Relaxed point defects in YZrGe2 (Pmn21)

Each is one defect in a periodic cell, named by the atoms that it adds and removes. Nearby atoms may have rearranged, and its site needn't be the most stable one. Unless it was free, the lattice is the bulk crystal's, which may come from another functional.

One Y vacancy (Ge24Y11Zr12), relaxed in r2SCAN:
47
Lattice="0 7.5436 -5.5706 0 15.0873 0 11.8014 0 0" pbc="T T T"
Y 0 6.992 -4.923
Y 3.923 6.993 -4.9
Y 7.878 6.993 -4.9
Y 3.938 14.544 -4.898
Y 7.863 14.544 -4.898
Ge 1.968 9.177 -4.768
Ge 5.901 9.194 -4.751
Ge 9.833 9.177 -4.768
Ge 1.905 16.716 -4.814
Ge 5.901 16.747 -4.754
Ge 9.896 16.716 -4.814
Ge 1.946 5.24 -3.667
Ge 5.901 5.227 -3.665
Ge 9.855 5.24 -3.667
Ge 1.889 12.83 -3.701
Ge 5.901 12.766 -3.666
Ge 9.913 12.83 -3.701
Zr 0 10.789 -3.518
Zr 3.917 10.823 -3.515
Zr 7.884 10.823 -3.515
Zr 0 18.403 -3.522
Zr 3.915 18.385 -3.519
Zr 7.886 18.385 -3.519
Y 1.945 15.623 -2.172
Y 9.856 15.623 -2.172
Y 1.942 8.075 -2.085
Y 5.901 8.089 -2.107
Y 9.859 8.075 -2.085
Y 5.901 15.627 -2.111
Ge 3.91 5.898 -1.959
Ge 7.892 5.898 -1.959
Ge 0 13.433 -2.027
Ge 3.913 13.435 -1.993
Ge 7.888 13.435 -1.993
Ge 0 5.906 -1.893
Ge 0 2.309 -0.894
Ge 3.927 2.302 -0.893
Ge 7.874 2.302 -0.893
Ge 0 9.869 -0.873
Ge 3.916 9.863 -0.866
Ge 7.886 9.863 -0.866
Zr 1.956 4.253 -0.737
Zr 5.901 4.26 -0.741
Zr 9.845 4.253 -0.737
Zr 1.951 11.818 -0.748
Zr 5.901 11.812 -0.741
Zr 9.85 11.818 -0.748

One Zr vacancy (Ge24Y12Zr11), relaxed in r2SCAN:
47
Lattice="0 7.5436 -5.5706 0 15.0873 0 11.8014 0 0" pbc="T T T"
Y 0 6.983 -4.911
Y 3.922 6.986 -4.919
Y 7.879 6.986 -4.919
Y 0 14.538 -4.895
Y 3.919 14.545 -4.901
Y 7.882 14.545 -4.901
Ge 5.901 9.176 -4.768
Ge 1.941 9.269 -4.794
Ge 9.861 9.269 -4.794
Ge 5.901 16.754 -4.794
Ge 1.945 16.73 -4.742
Ge 9.857 16.73 -4.742
Ge 1.96 5.237 -3.655
Ge 5.901 5.226 -3.677
Ge 9.841 5.237 -3.655
Ge 5.901 12.799 -3.679
Ge 1.914 12.698 -3.6
Ge 9.887 12.698 -3.6
Zr 3.931 10.84 -3.54
Zr 7.87 10.84 -3.54
Zr 0 18.366 -3.488
Zr 3.919 18.369 -3.523
Zr 7.882 18.369 -3.523
Y 1.965 8.104 -2.124
Y 5.901 8.094 -2.106
Y 9.836 8.104 -2.124
Y 1.944 15.633 -2.105
Y 5.901 15.641 -2.136
Y 9.857 15.633 -2.105
Ge 0 5.905 -1.967
Ge 3.938 5.897 -1.978
Ge 7.864 5.897 -1.978
Ge 0 13.404 -1.98
Ge 3.912 13.439 -2.016
Ge 7.889 13.439 -2.016
Ge 3.935 2.286 -0.875
Ge 7.866 2.286 -0.875
Ge 3.921 9.869 -0.911
Ge 7.881 9.869 -0.911
Ge 0 2.327 -0.844
Ge 0 9.86 -0.847
Zr 5.901 11.809 -0.756
Zr 1.992 4.275 -0.74
Zr 5.901 4.258 -0.725
Zr 9.81 4.275 -0.74
Zr 1.954 11.813 -0.699
Zr 9.847 11.813 -0.699

One Ge vacancy (Ge23Y12Zr12, net moment 0.5 μB), relaxed in r2SCAN:
47
Lattice="0 7.5436 -5.5706 0 15.0873 0 11.8014 0 0" pbc="T T T"
Y 0 6.998 -4.935
Y 3.92 6.997 -4.911
Y 7.881 6.997 -4.911
Y 0 14.51 -4.861
Y 3.923 14.523 -4.902
Y 7.879 14.523 -4.902
Ge 1.964 9.197 -4.759
Ge 5.901 9.187 -4.782
Ge 9.837 9.197 -4.759
Ge 1.959 16.731 -4.773
Ge 5.901 16.726 -4.783
Ge 9.842 16.731 -4.773
Ge 1.954 5.227 -3.667
Ge 5.901 5.223 -3.687
Ge 9.847 5.227 -3.667
Ge 5.901 12.773 -3.687
Ge 1.94 12.794 -3.565
Ge 9.861 12.794 -3.565
Zr 3.928 18.372 -3.551
Zr 7.873 18.372 -3.551
Zr 0 10.849 -3.519
Zr 3.938 10.837 -3.544
Zr 7.864 10.837 -3.544
Zr 0 18.353 -3.536
Y 1.953 8.085 -2.108
Y 5.901 8.084 -2.123
Y 9.848 8.085 -2.108
Y 2.004 15.642 -2.111
Y 5.901 15.631 -2.127
Y 9.797 15.642 -2.111
Ge 0 5.891 -1.961
Ge 3.928 5.892 -1.986
Ge 7.873 5.892 -1.986
Ge 3.932 13.44 -1.995
Ge 7.869 13.44 -1.995
Ge 0 2.298 -0.896
Ge 3.937 2.323 -0.898
Ge 7.864 2.323 -0.898
Ge 0 9.929 -0.905
Ge 3.931 9.857 -0.903
Ge 7.87 9.857 -0.903
Zr 5.901 4.258 -0.753
Zr 5.901 11.801 -0.757
Zr 1.972 4.265 -0.715
Zr 9.829 4.265 -0.715
Zr 2.026 11.805 -0.735
Zr 9.776 11.805 -0.735
